Relaxed structures: P2/c Lu2WO6(101) on P3221 SiO2(10-10)

1 cell of Lu2WO6(101) on 3 of SiO2(10-10), with [010] along [0001]; the film is strained by +3.3% and −1.8% in the plane and −0.3% along its normal. The learned potential PET-MAD placed the film on the substrate, for up to three pairs of terminations. DFT then relaxed up to 6 Å on each side of the interface, with the rest of the substrate held and the rest of the film rigid, and the same atoms of each slab alone.

The interface (Lu28O174Si45W14), relaxed in r2SCAN+rVV10:
261
Lattice="0 5.3827 0 -14.622 0 0 0 0 53.76" pbc="T T F"
O -10.149 4.505 6.762
O -5.275 4.505 6.762
O -0.401 4.505 6.762
Si -9.779 3.753 8.013
Si -4.905 3.753 8.013
Si -0.031 3.753 8.013
O -10.487 2.419 8.555
O -5.613 2.419 8.555
O -0.739 2.419 8.555
O -13.547 4.196 9.109
O -8.673 4.196 9.109
O -3.799 4.196 9.109
O -12.494 1.178 9.699
O -7.62 1.178 9.699
O -2.746 1.178 9.699
Si -11.027 1.794 9.944
Si -6.153 1.794 9.944
Si -1.279 1.794 9.944
Si -13.462 5.38 10.22
Si -8.588 5.38 10.22
Si -3.714 5.38 10.22
O -10.067 0.599 10.451
O -5.193 0.599 10.451
O -0.319 0.599 10.451
O -11.06 2.972 11.047
O -6.186 2.972 11.047
O -1.312 2.972 11.047
O -12.926 4.76 11.604
O -8.052 4.76 11.604
O -3.178 4.76 11.604
Si -12.003 3.579 12.207
Si -7.129 3.579 12.207
Si -2.255 3.579 12.207
O -12.946 2.396 12.771
O -8.072 2.396 12.771
O -3.198 2.396 12.771
O -11.078 4.193 13.372
O -6.204 4.193 13.372
O -1.33 4.193 13.372
O -10.093 1.19 13.94
O -5.219 1.19 13.94
O -0.345 1.19 13.94
Si -13.49 1.794 14.166
Si -8.616 1.794 14.166
Si -3.742 1.794 14.166
Si -11.053 0 14.466
Si -6.179 0 14.466
Si -1.305 0 14.466
O -12.53 0.604 14.692
O -7.656 0.604 14.692
O -2.782 0.604 14.692
O -13.515 2.984 15.26
O -8.641 2.984 15.26
O -3.767 2.984 15.26
O -10.51 4.779 15.858
O -5.636 4.779 15.858
O -0.762 4.779 15.858
Si -14.449 3.588 16.427
Si -9.575 3.588 16.427
Si -4.701 3.588 16.427
O -10.51 2.398 16.995
O -5.636 2.398 16.995
O -0.762 2.398 16.995
O -13.515 4.193 17.593
O -8.641 4.193 17.593
O -3.767 4.193 17.593
O -12.53 1.19 18.161
O -7.656 1.19 18.161
O -2.782 1.19 18.161
Si -11.053 1.794 18.387
Si -6.179 1.794 18.387
Si -1.305 1.794 18.387
Si -13.49 0 18.687
Si -8.616 0 18.687
Si -3.742 0 18.687
O -10.093 0.604 18.913
O -5.219 0.604 18.913
O -0.345 0.604 18.913
O -11.078 2.984 19.482
O -6.204 2.984 19.482
O -1.33 2.984 19.482
O -12.947 4.779 20.079
O -8.073 4.779 20.079
O -3.199 4.779 20.079
Si -12.012 3.588 20.648
Si -7.138 3.588 20.648
Si -2.264 3.588 20.648
O -12.947 2.398 21.216
O -8.073 2.398 21.216
O -3.199 2.398 21.216
O -11.078 4.193 21.814
O -6.204 4.193 21.814
O -1.33 4.193 21.814
O -10.093 1.19 22.382
O -5.219 1.19 22.382
O -0.345 1.19 22.382
Si -13.49 1.794 22.608
Si -8.616 1.794 22.608
Si -3.742 1.794 22.608
Si -1.305 0.008 22.898
Si -11.038 5.38 22.917
Si -6.174 5.381 22.908
O -12.524 0.604 23.131
O -7.65 0.594 23.113
O -2.787 0.597 23.12
O -13.53 3.021 23.635
O -8.685 2.91 23.756
O -3.795 2.926 23.804
O -10.405 4.804 24.277
O -5.585 4.816 24.3
O -0.765 4.807 24.297
Si -14.476 3.575 24.797
Si -9.536 3.61 24.935
Si -4.599 3.727 24.969
O -0.845 2.394 25.311
O -10.556 2.676 25.737
O -5.503 2.705 25.836
O -13.516 4.029 25.984
O -8.399 4.09 25.991
O -3.623 4.514 26.019
O -12.302 0.913 26.164
O -7.542 1.121 26.209
Si -1.099 1.884 26.812
Si -8.507 0.024 26.921
Si -6.297 1.866 26.931
Si -13.332 5.336 26.899
O -10.085 0.341 26.994
O -2.657 1.43 26.962
Si -11.029 1.749 26.97
O -0.251 0.53 27.168
Si -3.638 0.162 27.272
O -5.218 0.657 27.525
O -0.62 2.991 27.903
O -12.35 2.316 27.974
O -6.928 2.424 28.316
O -10.121 2.237 28.428
O -12.843 4.83 28.392
O -7.936 5.08 28.422
O -4.423 2.91 28.516
O -3.039 4.956 28.685
W -13.639 3.089 29.14
O -14.027 1.389 29.528
Lu -8.747 3.352 29.473
Lu -6.436 0.713 29.586
Lu -1.295 0.374 29.77
Lu -11.533 1.05 29.784
W -3.877 3.443 30.043
O -0.199 3.988 30.297
O -2.525 2.166 30.424
O -12.35 3.025 30.5
O -10.059 4.918 30.567
O -5.01 4.864 30.564
O -7.7 1.94 30.771
O -5.024 2.28 31.106
O -2.605 4.645 31.239
O -7.648 4.715 31.173
O -10.075 2.063 31.272
O -12.584 0.175 31.492
O -0.419 1.157 31.637
W -8.889 0.668 31.79
Lu -1.28 3.118 32.096
Lu -3.988 0.628 32.268
Lu -11.293 3.764 32.261
Lu -6.659 3.079 32.432
W -13.726 0.669 32.831
O -10.029 0.081 33.089
O -7.712 1.195 33.159
O -0.164 4.535 33.249
O -12.509 2.131 33.306
O -2.867 2.255 33.339
O -5.286 4.584 33.271
O -5.264 2.025 33.916
O -0.246 1.856 33.957
O -10.054 2.921 34.045
O -12.483 4.921 33.959
O -2.985 4.889 34.034
O -7.744 3.948 34.154
W -4.055 3.449 34.503
Lu -11.108 1.071 34.759
Lu -6.494 0.362 34.943
Lu -13.81 3.465 34.95
Lu -1.864 1.075 35.121
W -8.945 3.444 35.443
O -5.233 4.062 35.778
O -2.955 2.846 35.877
O -10.035 4.916 35.87
O -0.473 4.966 35.928
O -12.714 1.849 36.041
O -7.749 1.961 35.971
O -10.118 2.274 36.541
O -0.464 2.162 36.608
O -7.734 4.544 36.644
O -5.249 1.285 36.698
O -12.797 4.589 36.712
O -2.974 0.062 36.801
W -13.886 0.677 37.134
Lu -6.344 3.054 37.453
Lu -9.025 0.655 37.625
Lu -1.716 3.765 37.636
Lu -11.724 3.051 37.819
W -4.153 0.677 38.072
O -0.462 0.174 38.427
O -12.78 1.197 38.533
O -5.23 4.625 38.542
O -2.979 2.094 38.634
O -10.352 4.586 38.619
O -7.931 2.257 38.728
O -5.356 1.872 39.203
O -10.307 2.031 39.301
O -2.936 4.921 39.316
O -0.507 2.921 39.401
O -8.06 4.889 39.39
O -12.819 3.948 39.51
W -9.13 3.449 39.859
Lu -1.561 1.071 40.115
Lu -11.569 0.362 40.298
Lu -4.263 3.465 40.306
Lu -6.939 1.075 40.477
W -14.02 3.444 40.799
O -10.308 4.062 41.134
O -8.03 2.846 41.233
O -0.488 4.916 41.226
O -12.824 1.961 41.327
O -5.548 4.966 41.284
O -3.167 1.849 41.397
O -5.549 2.112 41.929
O -0.578 2.291 41.938
O -12.803 4.569 41.992
O -3.257 4.598 42.053
O -10.284 1.386 42.23
O -8.009 0.122 42.303
W -4.298 0.689 42.484
Lu -14.102 0.641 42.994
Lu -11.521 3.108 42.954
Lu -6.719 3.709 42.974
Lu -2.131 3.187 43.292
W -9.154 0.805 43.538
O -5.473 0.042 43.77
O -3.194 1.256 43.852
O -10.298 4.726 43.965
O -0.82 4.713 44.027
O -12.984 2.079 44.108
O -7.987 2.179 44.135
O -5.406 2.729 44.537
O -10.371 1.963 44.806
O -12.983 4.631 44.83
O -0.838 2.133 44.895
O -7.975 5.043 44.893
O -3.199 4.057 45.018
Lu -6.355 0.893 45.526
W -14.192 3.384 45.522
Lu -2.11 0.408 45.589
Lu -9.426 3.731 45.673
Lu -11.898 0.833 45.803
W -4.608 3.259 46.119
O -0.532 4.428 46.604
O -3.395 2.03 46.677
O -13.24 2.414 46.679
O -5.024 4.942 46.681
O -10.581 4.944 46.76
O -6.1 2.475 46.927
